Relaxed crystal structures

Tl4MgCl6 (Im-3m), relaxed in r2SCAN+rVV10:
{"group": "Im-3m", "cell": {"a": 8.947}, "sites": [["Tl", "8c", 0.25, 0.25, 0.25], ["Mg", "2a", 0, 0, 0], ["Cl", "12e", 0.2834, 0, 0]]}

Cs6MgS4 (P63mc), relaxed in r2SCAN+rVV10:
{"group": "P6_3mc", "cell": {"a": 10.614, "c": 8.346}, "sites": [["Cs", "6c", 0.1451, 0.8549, 0], ["Cs", "6c", 0.4679, 0.5321, 0.3146], ["Mg", "2b", "1/3", "2/3", 0.7067], ["S", "2b", "1/3", "2/3", 0.0065], ["S", "6c", 0.2028, 0.7972, 0.614]]}

Ag6MgS4 (P42/nmc), relaxed in r2SCAN+rVV10:
{"group": "P4_2/nmc", "origin": 2, "cell": {"a": 8.64, "c": 6.068}, "sites": [["Ag", "4d", 0.25, 0.25, 0.1237], ["Ag", "8f", 0.531, 0.469, 0.25], ["Mg", "2a", 0.75, 0.25, 0.75], ["S", "8g", 0.25, 0.5191, 0.0276]]}

K4MgCl6 (Im-3m), relaxed in r2SCAN+rVV10:
{"group": "Im-3m", "cell": {"a": 8.785}, "sites": [["K", "8c", 0.25, 0.25, 0.25], ["Mg", "2a", 0, 0, 0], ["Cl", "12e", 0.2876, 0, 0]]}
